Relaxed point defects in YF3 (P-3c1)

Each is one defect in a periodic cell, named by the atoms that it adds and removes. Nearby atoms may have rearranged, and its site needn't be the most stable one. Unless it was free, the lattice is the bulk crystal's, which may come from another functional.

Cr in place of one Y atom (CrF54Y17, charge -1, atomic moments summing to 3.5 μB), loosely relaxed in r2SCAN:
72
Lattice="6.7654 0 -6.9504 -3.3827 5.859 -6.9504 3.3827 5.859 6.9504" pbc="T T T"
F 3.307 5.857 -12.155
F 4.735 3.953 -10.991
Y 4.561 3.82 -8.756
Y 1.048 5.857 -8.651
F 3.386 5.851 -8.695
Y 4.553 7.857 -8.736
F 5.695 5.491 -7.617
F 5.917 2.235 -7.548
F 1.846 3.991 -7.492
F 2.609 8.084 -7.503
F 5.267 9.927 -7.505
F -1.095 5.48 -7.261
F 4.186 3.704 -6.449
F 1.337 6.167 -6.438
F 4.921 7.664 -6.426
F 6.754 3.931 -5.751
F 3.371 9.759 -5.666
F 0.017 3.959 -5.488
Y 5.616 2.023 -5.244
Y 2.227 3.887 -5.219
Cr -1.15 5.84 -5.23
F 3.507 5.873 -5.217
Y 5.762 5.855 -5.231
Y 2.204 7.84 -5.193
Y 5.603 9.7 -5.188
F 3.386 1.96 -4.781
F 0.02 7.777 -4.845
F 6.741 7.786 -4.689
F 0.847 2.078 -4.002
F 7.518 2.278 -4.001
F 4.903 4.03 -4.04
F 7.816 5.422 -4.037
F 1.387 5.553 -3.952
F 4.181 8.072 -4.01
F 1.47 9.972 -3.994
F 4.4 11.322 -4.02
F -1.106 6.195 -3.168
F 5.244 1.781 -2.913
F 2.615 3.569 -2.912
F 5.656 6.226 -2.927
F 8.67 7.6 -2.936
F 1.912 7.744 -2.88
F -0.806 9.532 -2.934
F 5.881 9.558 -2.892
F 2.331 0.384 -2.806
F 0.022 3.902 -2.299
F 6.767 3.904 -2.198
F 3.344 9.806 -2.151
Y 1.043 5.865 -1.78
Y 1.192 2.038 -1.7
Y 4.564 3.815 -1.733
Y 7.796 5.85 -1.745
F 3.372 5.859 -1.733
Y 4.533 7.894 -1.737
Y 1.152 9.719 -1.696
F -0.026 7.786 -1.363
F 6.754 7.812 -1.309
F 3.401 1.939 -1.154
F 1.882 4.088 -0.569
F 5.693 5.467 -0.548
F 2.589 8.092 -0.513
F 4.206 3.714 0.541
F 1.046 6.309 0.523
F 7.829 6.27 0.52
F 4.854 7.631 0.547
F 0.746 9.422 0.521
F 1.374 1.867 0.575
Y 2.217 3.776 1.729
F 3.335 5.849 1.717
Y 5.692 5.864 1.763
Y 2.216 7.927 1.76
F 3.393 5.866 5.262

Cr in place of one Y atom (CrF54Y17, charge -3, atomic moments summing to 3.5 μB), loosely relaxed in r2SCAN:
72
Lattice="6.7654 0 -6.9504 -3.3827 5.859 -6.9504 3.3827 5.859 6.9504" pbc="T T T"
F 3.218 6.02 -12.697
F 1.269 5.592 -10.936
Y 4.516 4.033 -8.975
F 3.263 5.97 -8.755
Y 0.964 5.866 -8.65
Y 4.56 7.867 -8.632
F -1.255 5.614 -7.677
F 2.011 4.061 -7.597
F 5.891 1.811 -7.546
F 5.406 10.044 -7.507
F 5.383 5.567 -7.394
F 2.637 8.092 -7.434
F 1.247 6.149 -6.476
F 4.22 3.551 -6.404
F 4.94 7.823 -6.344
F 0.136 3.765 -5.964
F 6.702 3.959 -5.643
F 3.459 5.831 -5.438
F 3.35 9.756 -5.413
Y 5.513 2.06 -5.258
Y 2.203 3.891 -5.29
Y 5.716 5.952 -5.187
Y 2.13 7.746 -5.199
Y 5.692 9.821 -5.187
Cr -1.836 5.543 -4.76
F -0.035 7.755 -4.804
F 3.341 1.989 -4.746
F 6.832 7.89 -4.705
F 0.839 2.057 -4.046
F 7.429 2.112 -3.971
F 4.8 4.178 -3.971
F 7.939 5.379 -3.983
F 4.096 7.772 -3.971
F -0.989 3.9 -3.891
F 1.406 5.519 -3.944
F 1.296 10.097 -3.931
F 2.463 0.449 -2.997
F 8.659 7.624 -2.987
F 5.119 1.928 -2.864
F 2.504 3.509 -2.857
F 5.867 6.298 -2.915
F 1.739 7.808 -2.93
F -0.873 9.321 -2.901
F 5.765 9.378 -2.949
F -0.974 6.172 -2.724
F 6.769 3.941 -2.096
F 3.441 5.889 -2.12
F 3.329 9.724 -2.139
Y 1.161 1.867 -1.714
Y 4.469 3.823 -1.7
F 0.119 3.889 -1.702
Y 1.15 5.914 -1.717
Y 7.846 5.953 -1.729
Y 4.616 7.849 -1.747
Y 1.1 9.691 -1.712
F 6.82 7.89 -1.322
F -0.002 7.804 -1.173
F 3.369 1.954 -1.112
F 5.484 5.501 -0.569
F 2.574 7.749 -0.61
F 2.317 4.409 -0.474
F 1.389 2.166 0.449
F 4.944 7.656 0.502
F 0.921 9.445 0.532
F 7.579 6.21 0.558
F 0.925 6.256 0.588
F 4.324 3.619 0.664
F 3.344 5.876 1.582
Y 5.646 5.867 1.731
Y 2.286 7.917 1.699
Y 2.237 3.748 1.75
F 3.371 5.781 4.869

Cr in place of one Y atom (CrF54Y17, charge -2, atomic moments summing to 4.2 μB), loosely relaxed in r2SCAN:
72
Lattice="6.7654 0 -6.9504 -3.3827 5.859 -6.9504 3.3827 5.859 6.9504" pbc="T T T"
F 3.183 5.859 -12.177
F 4.782 3.95 -10.934
Y 4.574 3.869 -8.722
Y 1.008 5.817 -8.673
Y 4.574 7.879 -8.697
F 3.378 5.862 -8.643
F -1.002 5.439 -7.596
F 5.905 2.216 -7.54
F 1.828 3.968 -7.529
F 5.705 5.419 -7.458
F 2.611 8.132 -7.502
F 5.223 9.941 -7.483
F 1.383 6.164 -6.475
F 4.146 3.665 -6.44
F 4.91 7.659 -6.409
F 6.757 3.905 -5.694
F 0.034 3.911 -5.612
F 3.358 9.737 -5.632
Y 5.594 2.014 -5.241
Y 2.19 3.884 -5.226
F 3.51 5.847 -5.209
Cr -1.165 5.86 -5.221
Y 5.771 5.861 -5.213
Y 2.198 7.804 -5.202
Y 5.596 9.702 -5.2
F 3.371 1.97 -4.781
F 0.044 7.82 -4.791
F 6.75 7.809 -4.684
F 0.827 2.17 -4.03
F 7.53 2.218 -3.987
F 4.899 4.035 -4.027
F 7.824 5.415 -4.029
F 4.194 8.007 -4.013
F 1.438 9.983 -3.998
F 4.376 11.33 -4.038
F 1.384 5.533 -3.928
F 2.306 0.45 -2.941
F 5.23 1.776 -2.914
F 2.618 3.556 -2.905
F 5.686 6.225 -2.924
F 8.704 7.577 -2.946
F 1.879 7.735 -2.891
F -0.823 9.519 -2.907
F 5.891 9.593 -2.919
F -1.04 6.232 -2.804
F 3.375 9.736 -2.283
F 0.031 3.896 -2.242
F 6.765 3.909 -2.23
F 3.383 5.866 -1.762
Y 1.191 2.017 -1.704
Y 4.557 3.807 -1.729
Y 1.011 5.891 -1.742
Y 7.807 5.857 -1.746
Y 4.54 7.88 -1.742
Y 1.188 9.713 -1.713
F 6.764 7.83 -1.36
F 3.406 1.934 -1.173
F 0.002 7.846 -1.246
F 1.893 4.123 -0.556
F 5.692 5.44 -0.572
F 2.591 8.092 -0.541
F 1.392 1.899 0.521
F 4.198 3.715 0.541
F 7.76 6.295 0.503
F 4.872 7.6 0.514
F 0.763 9.487 0.536
F 1.058 6.323 0.555
Y 2.223 3.758 1.727
F 3.339 5.867 1.73
Y 5.687 5.858 1.734
Y 2.221 7.964 1.748
F 3.388 5.851 5.256

Cr in place of one Y atom (CrF54Y17, atomic moments summing to 2.7 μB), loosely relaxed in r2SCAN:
72
Lattice="6.7654 0 -6.9504 -3.3827 5.859 -6.9504 3.3827 5.859 6.9504" pbc="T T T"
F 3.664 5.909 -12
Y 4.542 3.86 -8.683
F 3.368 5.895 -8.715
Y 4.507 7.904 -8.696
Y 1.063 5.907 -8.622
F 5.8 2.238 -7.581
F 2.013 3.948 -7.629
F 5.694 5.557 -7.577
F 2.515 8.151 -7.577
F 5.301 9.83 -7.587
F -0.967 5.645 -6.831
F 1.628 6.095 -6.472
F 4.206 3.914 -6.398
F 4.637 7.589 -6.36
F 0.113 3.667 -5.868
F 6.725 3.99 -5.767
F 3.41 9.808 -5.725
Y 5.705 2.03 -5.259
Y 2.197 3.901 -5.286
Y 2.267 7.894 -5.257
Y 5.618 9.793 -5.253
Y 5.672 5.852 -5.209
F -0.157 7.568 -5.053
F 3.418 1.944 -4.949
Cr -1.055 5.804 -4.897
F 6.721 7.825 -4.876
F 3.393 5.873 -4.791
F -1.672 4.098 -4.166
F 0.765 5.383 -4.203
F 0.845 2.072 -4.007
F 7.533 2.344 -3.988
F 4.959 4.02 -4.005
F 7.843 5.438 -4.013
F 1.608 9.907 -3.964
F 4.464 11.286 -3.963
F 4.142 8.226 -3.946
F 1.726 7.574 -3.067
F 5.215 1.788 -2.961
F 2.556 3.679 -3.008
F -1.173 6.269 -3.023
F 8.596 7.693 -2.992
F -0.716 9.46 -3.023
F 6.114 9.521 -3.038
F 5.714 6.325 -2.944
F 2.344 0.378 -2.762
F 0.022 3.937 -2.182
F 6.771 3.954 -2.208
F 3.318 9.84 -1.966
F 3.428 5.873 -1.807
Y 1.167 2.062 -1.721
Y 4.54 3.857 -1.749
Y 1.082 5.889 -1.711
Y 7.813 5.891 -1.744
Y 4.567 7.901 -1.733
Y 1.107 9.66 -1.716
F -0.063 7.777 -1.276
F 3.372 1.98 -1.178
F 6.774 7.798 -1.196
F 2.45 7.902 -0.691
F 2.017 4.113 -0.607
F 5.761 5.46 -0.529
F 1.17 2.013 0.505
F 1.099 6.2 0.543
F 4.777 7.509 0.498
F 0.784 9.503 0.484
F 4.23 3.679 0.628
F 8.151 6.096 0.578
Y 2.168 3.78 1.689
Y 2.242 7.852 1.689
F 3.368 5.791 1.797
Y 5.678 5.849 1.785
F 3.414 5.863 5.265

Cr in place of one Y atom (CrF54Y17, charge +2, atomic moments summing to 0.9 μB), loosely relaxed in r2SCAN:
72
Lattice="6.7654 0 -6.9504 -3.3827 5.859 -6.9504 3.3827 5.859 6.9504" pbc="T T T"
F 2.99 5.862 -12.115
F 3.536 5.989 -9.214
F -1.078 5.834 -8.876
Y 4.469 3.943 -8.707
Y 1.231 5.867 -8.75
Y 4.549 7.911 -8.678
F 5.86 1.845 -7.585
F 5.424 5.675 -7.558
F 2.425 4.444 -7.487
F 2.495 7.572 -7.483
F 5.588 10.029 -7.534
F 4.424 3.564 -6.446
F 4.805 7.827 -6.387
F 0.838 5.864 -6.228
F -1.528 5.747 -6.103
F 3.303 9.767 -5.887
F 6.74 4.051 -5.593
F 3.379 5.943 -5.352
Y 5.704 2.039 -5.265
Y 2.531 3.837 -5.259
F 0.143 3.862 -5.231
Y 5.664 5.987 -5.248
Y 2.267 7.932 -5.234
Y 5.472 9.771 -5.233
F -0.101 7.449 -4.876
F 3.456 1.888 -4.774
Cr -0.42 5.619 -4.821
F 6.778 7.955 -4.813
F 4.674 4.144 -4.068
F -1.736 4.502 -4.136
F 7.545 2.277 -3.978
F 8.109 5.621 -4.016
F 4.17 8.123 -3.998
F 1.583 10.055 -4.011
F 1.252 5.466 -3.949
F 4.078 11.223 -3.926
F -0.766 6.237 -3.095
F 5.213 1.903 -2.968
F 2.413 3.437 -3.005
F 5.857 6.241 -3.012
F 1.793 7.786 -2.974
F -0.755 9.386 -3.033
F 5.944 9.678 -3.004
F 3.362 5.792 -2.393
F 0.028 3.967 -1.94
F 6.717 3.956 -1.89
Y 1.126 1.964 -1.765
Y 4.384 3.814 -1.774
Y 7.903 5.986 -1.757
Y 4.548 7.67 -1.768
Y 1.126 9.733 -1.8
Y 1.188 5.947 -1.631
F 3.487 9.615 -1.641
F -0.019 7.8 -1.257
F 6.728 7.874 -1.344
F 3.373 1.913 -1.237
F 2.262 4.277 -0.594
F 5.169 5.656 -0.597
F 2.667 7.382 -0.562
F 1.283 9.32 0.403
F 1.271 2.139 0.467
F 7.566 6.143 0.451
F 4.907 7.97 0.534
F 4.229 3.415 0.632
F 0.88 6.204 0.586
F 3.36 5.726 1.414
Y 5.631 5.918 1.622
Y 2.192 3.788 1.712
Y 2.233 7.67 1.716
F 4.319 7.416 2.953
F 1.911 7.984 3.924
F 3.336 5.853 4.894

Cu in place of one Y atom (CuF54Y17, atomic moments summing to 1.9 μB), loosely relaxed in r2SCAN:
72
Lattice="6.7654 0 -6.9504 -3.3827 5.859 -6.9504 3.3827 5.859 6.9504" pbc="T T T"
F 3.394 5.824 -12.295
F 4.767 4.235 -10.966
Y 4.549 3.845 -8.664
F 3.394 5.848 -8.735
Y 1.107 5.877 -8.662
Y 4.591 7.879 -8.709
F 5.885 2.188 -7.553
F 1.901 3.97 -7.508
F 5.678 5.474 -7.479
F 2.584 8.029 -7.541
F 5.312 9.946 -7.489
F -1.177 5.532 -7.366
F 1.32 6.079 -6.456
F 4.209 3.688 -6.393
F 4.875 7.684 -6.392
F 6.767 3.931 -5.703
F 3.315 9.734 -5.7
Cu -1.584 5.199 -5.556
F -0.107 3.998 -5.55
Y 5.607 2.064 -5.237
Y 2.221 3.935 -5.217
F 3.514 5.864 -5.228
Y 5.772 5.868 -5.211
Y 2.124 7.754 -5.222
Y 5.457 9.622 -5.189
F 3.364 1.97 -4.809
F -0.009 7.703 -4.84
F 6.819 7.853 -4.836
F 0.797 2.113 -3.995
F 7.486 2.217 -3.982
F 4.911 4.074 -4.01
F 7.923 5.495 -4.039
F 4.145 8.069 -4.002
F 1.492 9.944 -4.034
F 4.474 11.3 -4.029
F 1.389 5.529 -3.943
F 5.196 1.799 -2.951
F 8.569 7.748 -2.97
F -0.803 9.457 -2.956
F 2.345 0.373 -2.857
F 2.616 3.534 -2.931
F 5.746 6.317 -2.945
F 1.853 7.756 -2.888
F 5.949 9.479 -2.934
F -0.98 6.325 -2.84
F -0.005 3.908 -2.246
F 6.776 3.944 -2.178
F 3.379 9.817 -2.144
Y 1.001 5.893 -1.78
F 3.38 5.874 -1.784
Y 1.161 9.716 -1.843
Y 1.197 2.048 -1.699
Y 4.544 3.809 -1.72
Y 7.805 5.898 -1.733
Y 4.539 7.885 -1.716
F 3.398 1.907 -1.163
F 6.744 7.812 -1.205
F 0.035 7.899 -1.15
F 1.918 4.066 -0.592
F 5.65 5.507 -0.545
F 2.554 8.108 -0.505
F 1.325 1.857 0.538
F 4.209 3.625 0.538
F 1.104 6.222 0.518
F 7.848 6.229 0.564
F 4.753 7.659 0.6
F 0.851 9.618 0.579
Y 2.213 3.642 1.702
F 3.408 5.751 1.698
Y 5.73 5.869 1.74
Y 2.304 7.683 1.744
F 3.365 5.877 5.124

Cu in place of one Y atom (CuF54Y17, charge +2, atomic moments summing to 3.9 μB), loosely relaxed in r2SCAN:
72
Lattice="6.7654 0 -6.9504 -3.3827 5.859 -6.9504 3.3827 5.859 6.9504" pbc="T T T"
F 3.459 5.836 -12.275
F 3.411 5.935 -8.916
Y 4.524 3.903 -8.685
Y 1.097 5.988 -8.671
Y 4.551 7.939 -8.686
F 2.127 4.114 -7.644
F 5.551 5.687 -7.55
F 2.472 8.025 -7.598
F 5.865 1.873 -7.52
F 5.455 9.977 -7.546
F -1.298 5.704 -7.404
F 4.311 3.728 -6.412
F 1.322 6.101 -6.375
F 4.677 7.738 -6.335
F -0.049 3.963 -5.798
F 6.694 3.994 -5.771
F 3.314 9.799 -5.8
Cu -1.511 5.188 -5.587
Y 2.238 3.89 -5.438
Y 2.347 7.828 -5.281
Y 5.628 2.065 -5.224
Y 5.721 5.898 -5.167
Y 5.48 9.707 -5.23
F 3.456 5.829 -5.115
F 6.778 7.871 -4.909
F 3.372 2.042 -4.814
F -0.535 6.566 -4.753
F 0.761 2.15 -3.983
F 7.473 2.301 -3.973
F -1.763 4.15 -4.041
F 4.95 4.119 -3.951
F 7.935 5.494 -3.952
F 1.668 9.995 -3.965
F 4.484 11.266 -3.962
F 4.139 8.166 -3.948
F 1.306 5.098 -3.745
F 1.59 7.637 -3.123
F -0.709 9.275 -3.08
F 5.177 1.848 -2.992
F 2.491 3.679 -3.048
F 6.062 9.443 -3.017
F 2.405 0.432 -2.865
F 5.834 6.372 -2.908
F 8.572 7.804 -2.941
F -0.892 6.272 -2.849
F 3.427 5.971 -2.152
F 6.789 4.021 -2.025
Y 1.128 9.669 -1.857
F 3.372 9.813 -1.923
F 0.068 3.908 -1.818
Y 1.107 1.909 -1.692
Y 4.524 3.922 -1.738
Y 7.872 5.977 -1.686
Y 4.608 7.898 -1.736
Y 1.167 5.98 -1.584
F 3.33 2.07 -1.316
F 6.765 7.84 -1.122
F -0.011 7.868 -1.111
F 2.395 4.358 -0.557
F 2.483 7.807 -0.636
F 5.361 5.529 -0.439
F 1.367 2.122 0.502
F 1.057 6.144 0.647
F 7.782 6.15 0.638
F 4.752 7.807 0.575
F 0.943 9.592 0.55
F 4.021 3.103 0.946
Y 2.106 3.844 1.712
F 3.436 5.79 1.688
Y 5.735 5.917 1.799
Y 2.282 7.75 1.762
F 3.374 5.802 4.894

Cu in place of one Y atom (CuF54Y17, charge +4), loosely relaxed in r2SCAN:
72
Lattice="6.7654 0 -6.9504 -3.3827 5.859 -6.9504 3.3827 5.859 6.9504" pbc="T T T"
F 3.462 6.016 -11.731
F 4.712 3.736 -10.925
Y 4.554 3.873 -8.743
Y 1.252 5.79 -8.692
F 3.429 5.858 -8.524
Y 4.52 7.8 -8.46
F 5.747 5.651 -7.685
F 2.467 8.11 -7.557
F 5.274 9.775 -7.587
F 5.858 2.223 -7.535
F 1.889 3.571 -7.35
F -0.909 5.39 -6.463
F 1.595 6.011 -6.482
F 4.302 3.944 -6.438
F 4.76 7.644 -6.316
F -0.213 4.257 -5.783
F 3.353 9.792 -5.823
F 6.77 3.898 -5.631
Y 5.422 2.118 -5.258
Y 2.361 4.139 -5.221
Y 5.695 5.82 -5.195
Y 2.237 7.857 -5.192
Y 5.576 9.738 -5.203
F 3.21 1.957 -5.125
F 0.696 2.726 -4.866
F 3.509 6.034 -4.924
Cu -1.641 6.732 -4.759
F -0.182 7.809 -4.755
F 6.604 7.796 -4.727
F 4.689 3.946 -4.045
F 1.236 5.624 -3.968
F 7.765 5.688 -4.018
F 4.131 8.427 -4.026
F 1.522 9.742 -4.012
F 4.339 11.358 -4.022
F 7.575 2.522 -3.723
F -1.303 6.138 -3.128
F 5.35 6.261 -3.09
F 5.166 1.763 -2.973
F 2.448 3.39 -2.983
F 2.143 7.671 -2.79
F 5.817 9.789 -2.808
F -0.009 3.926 -2.286
F 6.724 3.966 -2.295
Y 4.477 7.87 -1.899
F 3.255 9.986 -1.888
Y 4.307 3.618 -1.753
Y 1.127 5.802 -1.778
Y 1.09 2.037 -1.732
F 3.344 5.643 -1.671
Y 8.269 5.906 -1.744
F 6.962 7.727 -1.713
Y 1.127 9.615 -1.728
F -0.031 7.768 -1.609
F 3.287 1.668 -1.133
F 6.078 5.112 -1.084
F 1.884 3.87 -0.56
F 2.741 7.966 -0.391
F 5.281 6.498 -0.155
F 1.145 6.103 0.537
F 0.719 9.35 0.474
F 4.17 3.785 0.554
F 8.12 6.111 0.55
F 1.253 1.753 0.719
Y 2.22 4.162 1.711
Y 2.02 7.852 1.742
F 3.461 6 1.797
Y 5.721 5.723 1.9
F 2.677 4.23 3.978
F 5.394 6.307 3.97
F 2.634 7.378 3.952
F 3.708 5.799 5.824

Cu in place of one Y atom (CuF54Y17, charge -4), loosely relaxed in r2SCAN:
72
Lattice="6.7654 0 -6.9504 -3.3827 5.859 -6.9504 3.3827 5.859 6.9504" pbc="T T T"
Cu 4.234 5.708 -11.256
F 1.139 5.637 -11.153
Y 4.611 3.948 -8.671
Y 1.061 5.813 -8.671
Y 4.532 7.915 -8.657
F 3.405 5.882 -8.38
F -0.947 5.415 -7.655
F 5.862 2.161 -7.628
F 1.804 3.978 -7.555
F 5.177 9.76 -7.485
F 5.841 5.371 -7.417
F 2.641 8.181 -7.436
F 4.102 3.792 -6.509
F 1.359 6.198 -6.49
F 4.937 7.542 -6.433
F 6.681 3.842 -5.661
F 0.123 3.841 -5.592
F 3.363 9.749 -5.511
Y 5.835 1.671 -5.234
Y 2.255 3.886 -5.219
Y 5.763 5.841 -5.151
F 3.476 5.863 -5.245
Y 2.155 7.793 -5.181
Y 5.714 9.812 -5.234
F 3.529 2.031 -4.824
F 0.011 7.824 -4.661
F 6.777 7.816 -4.704
F 7.816 5.355 -4.056
F 0.938 2.015 -4.049
F 4.212 7.888 -3.998
F 1.413 10.08 -3.95
F 7.594 2.455 -3.9
F -1.742 3.729 -3.875
F 4.803 4.175 -3.925
F 1.397 5.523 -3.917
F 2.532 0.505 -2.954
F 2.585 3.48 -2.888
F 5.81 6.25 -2.853
F 1.852 7.778 -2.907
F 5.893 9.6 -2.92
F 5.323 1.83 -2.828
F -0.804 9.616 -2.828
F -1.05 6.169 -2.721
F 3.436 9.734 -2.373
F 0.119 3.854 -2.176
F 6.73 4.036 -2.078
F 3.332 5.891 -1.99
Y 1.049 5.889 -1.752
Y 4.642 7.856 -1.773
Y 1.244 1.961 -1.702
Y 4.511 3.827 -1.707
Y 8.042 5.854 -1.719
Y 1.271 9.678 -1.709
F 6.87 7.886 -1.462
F 0.014 7.832 -1.28
F 3.422 1.928 -1.134
F 2.678 8.045 -0.594
F 2.03 4.17 -0.528
F 5.214 5.488 -0.474
F 7.329 6.261 0.331
F 9.576 5.795 0.365
F 1.323 1.943 0.533
F 1.1 6.338 0.535
F 4.963 7.707 0.525
F 0.865 9.414 0.525
F 4.203 3.545 0.634
F 3.346 5.845 1.64
Y 2.283 7.936 1.716
Y 2.215 3.731 1.756
Y 5.679 5.939 1.76
F 2.089 7.386 3.901
F 3.592 5.823 5.008

Cu in place of one Y atom (CuF54Y17, charge -3, atomic moments summing to 0.7 μB), loosely relaxed in r2SCAN:
72
Lattice="6.7654 0 -6.9504 -3.3827 5.859 -6.9504 3.3827 5.859 6.9504" pbc="T T T"
F 3.066 5.778 -13.137
Cu 4.336 5.742 -11.347
F 1.192 5.605 -11.094
Y 4.601 3.897 -8.674
Y 1.042 5.826 -8.662
Y 4.565 7.92 -8.677
F 3.402 5.877 -8.476
F -0.99 5.437 -7.65
F 5.867 2.137 -7.566
F 1.822 3.973 -7.555
F 5.17 9.894 -7.493
F 5.774 5.403 -7.434
F 2.667 8.165 -7.448
F 4.125 3.722 -6.478
F 1.373 6.178 -6.485
F 4.993 7.651 -6.422
F 6.694 3.847 -5.664
F 0.119 3.845 -5.601
F 3.359 9.767 -5.531
F 3.512 5.891 -5.276
Y 5.691 1.795 -5.229
Y 2.238 3.913 -5.22
Y 5.781 5.841 -5.183
Y 2.148 7.797 -5.191
Y 5.634 9.688 -5.23
F 3.443 2.017 -4.782
F 0.035 7.81 -4.696
F 6.791 7.798 -4.662
F 7.833 5.37 -4.066
F 0.892 2.022 -4.039
F 7.594 2.319 -3.954
F 4.799 4.135 -3.976
F 4.231 7.967 -4.036
F 1.398 10.061 -3.964
F -1.775 3.822 -3.92
F 1.428 5.543 -3.918
F 2.475 0.466 -2.963
F 5.276 1.833 -2.853
F 2.567 3.511 -2.876
F 5.764 6.245 -2.897
F 1.909 7.768 -2.899
F -0.823 9.547 -2.862
F 5.929 9.589 -2.929
F -1.045 6.177 -2.766
F 3.425 9.758 -2.362
F 0.088 3.847 -2.161
F 6.742 3.948 -2.208
F 3.387 5.884 -1.867
Y 1.055 5.877 -1.752
Y 7.857 5.859 -1.764
Y 4.591 7.89 -1.784
Y 1.213 1.927 -1.692
Y 4.529 3.812 -1.724
Y 1.233 9.699 -1.712
F 6.81 7.858 -1.413
F 0.02 7.827 -1.298
F 3.418 1.93 -1.149
F 2.652 8.08 -0.582
F 1.999 4.186 -0.517
F 5.541 5.416 -0.541
F 7.54 6.328 0.437
F 1.375 1.953 0.517
F 1.063 6.348 0.534
F 4.936 7.637 0.489
F 0.817 9.381 0.538
F 4.223 3.595 0.594
F 3.348 5.842 1.611
Y 2.226 3.709 1.74
Y 5.676 5.917 1.74
Y 2.276 7.936 1.724
F 2.014 7.464 3.956
F 3.457 5.81 5.121

Cu in place of one Y atom (CuF54Y17, charge -1, atomic moments summing to 1 μB), loosely relaxed in r2SCAN:
72
Lattice="6.7654 0 -6.9504 -3.3827 5.859 -6.9504 3.3827 5.859 6.9504" pbc="T T T"
F 3.363 5.846 -12.187
F 4.664 3.912 -11
Y 4.567 3.807 -8.769
Y 1.061 5.85 -8.651
F 3.396 5.845 -8.707
Y 4.534 7.864 -8.74
F 5.708 5.48 -7.655
F 5.94 2.242 -7.551
F 1.83 3.988 -7.477
F 2.632 8.097 -7.489
F 5.252 9.923 -7.496
F -1.124 5.476 -7.177
F 4.187 3.671 -6.468
F 1.338 6.174 -6.455
F 4.964 7.662 -6.438
F 6.76 3.928 -5.746
F 3.375 9.752 -5.612
F -0.001 4.017 -5.404
F 3.533 5.86 -5.295
Y 5.625 2.014 -5.246
Y 2.238 3.891 -5.218
Cu -1.191 5.809 -5.241
Y 5.773 5.852 -5.228
Y 2.204 7.804 -5.189
Y 5.625 9.685 -5.182
F 3.396 1.958 -4.764
F 0.033 7.765 -4.82
F 6.742 7.762 -4.663
F 4.883 4.025 -4.054
F 0.862 2.059 -4.014
F 7.523 2.271 -4.001
F 7.836 5.426 -4.049
F 1.481 5.602 -3.952
F 4.189 8.028 -4.014
F 1.433 9.986 -3.987
F 4.451 11.353 -4.026
F -1.121 6.128 -3.282
F 5.267 1.791 -2.898
F 2.608 3.573 -2.9
F 5.653 6.196 -2.912
F 8.693 7.597 -2.93
F 1.943 7.77 -2.852
F -0.82 9.534 -2.919
F 5.852 9.556 -2.876
F 2.347 0.372 -2.788
F 0.031 3.892 -2.331
F 6.768 3.903 -2.215
F 3.34 9.822 -2.155
Y 1.067 5.843 -1.796
Y 7.802 5.836 -1.75
Y 1.201 2.02 -1.696
Y 4.579 3.828 -1.735
F 3.377 5.862 -1.7
Y 4.53 7.898 -1.741
Y 1.158 9.722 -1.687
F -0.035 7.758 -1.427
F 6.759 7.803 -1.33
F 3.416 1.939 -1.165
F 1.87 4.078 -0.567
F 5.713 5.451 -0.525
F 2.62 8.129 -0.488
F 4.208 3.697 0.54
F 1.038 6.33 0.498
F 7.847 6.28 0.515
F 4.883 7.639 0.546
F 0.726 9.369 0.508
F 1.401 1.866 0.581
Y 2.232 3.753 1.733
F 3.338 5.851 1.682
Y 5.694 5.87 1.773
Y 2.214 7.929 1.762
F 3.398 5.856 5.266

Cu in place of one Y atom (CuF54Y17, charge +3, atomic moments summing to 2.9 μB), loosely relaxed in r2SCAN:
72
Lattice="6.7654 0 -6.9504 -3.3827 5.859 -6.9504 3.3827 5.859 6.9504" pbc="T T T"
F 3.432 5.841 -12.46
F 4.729 4.264 -10.981
F 1.213 5.496 -10.932
F 3.372 5.931 -8.844
Y 4.496 3.82 -8.692
Y 1.126 5.898 -8.666
Y 4.511 8.006 -8.668
F 5.635 5.809 -8.116
F 5.892 1.947 -7.514
F 2.021 4.077 -7.535
F 2.522 8.147 -7.513
F 5.416 9.949 -7.508
F -1.239 5.605 -7.388
F 4.339 3.764 -6.465
F 1.228 6.144 -6.379
F 4.799 7.666 -6.391
F 6.675 4.015 -5.748
F -0.094 3.932 -5.584
Cu -1.566 5.14 -5.605
F 3.31 9.753 -5.582
Y 2.234 3.914 -5.287
F 3.518 5.785 -5.321
Y 2.388 7.697 -5.26
Y 5.611 2.063 -5.218
Y 5.499 9.702 -5.18
Y 5.741 5.951 -5.034
F 3.4 2.047 -4.826
F 6.814 7.904 -4.834
F -0.748 6.621 -4.625
F 0.78 1.957 -3.983
F 7.439 2.276 -3.962
F 4.89 4.135 -3.971
F 7.992 5.606 -4.01
F 4.257 7.945 -3.992
F 1.419 5.427 -3.877
F 1.484 10.252 -3.921
F 1.685 7.821 -3.111
F -0.779 9.352 -3.055
F -0.924 6.261 -3.02
F 5.166 1.892 -2.909
F 2.533 3.506 -2.938
F 8.581 7.844 -2.937
F 5.945 9.432 -2.918
F 2.483 0.435 -2.834
F 5.901 6.346 -2.84
F 3.485 5.944 -2.187
F 6.802 4.06 -2.103
F 3.355 9.763 -2.035
F 0.092 3.924 -1.949
Y 4.512 3.869 -1.771
Y 1.103 9.687 -1.828
Y 1.154 1.978 -1.703
Y 1.29 5.955 -1.684
Y 7.914 5.981 -1.676
Y 4.609 7.888 -1.702
F 3.38 1.969 -1.159
F 0.019 7.866 -1.239
F 6.765 7.814 -1.084
F 2.518 7.758 -0.61
F 2.394 4.309 -0.54
F 5.366 5.441 -0.412
F 1.419 2.072 0.54
F 0.956 9.528 0.539
F 7.758 6.146 0.608
F 0.904 6.158 0.555
F 4.763 7.797 0.598
F 4.014 3.023 1.168
F 3.391 5.754 1.495
Y 2.078 3.86 1.727
Y 5.715 5.982 1.742
Y 2.277 7.651 1.753
F 3.402 5.84 4.969
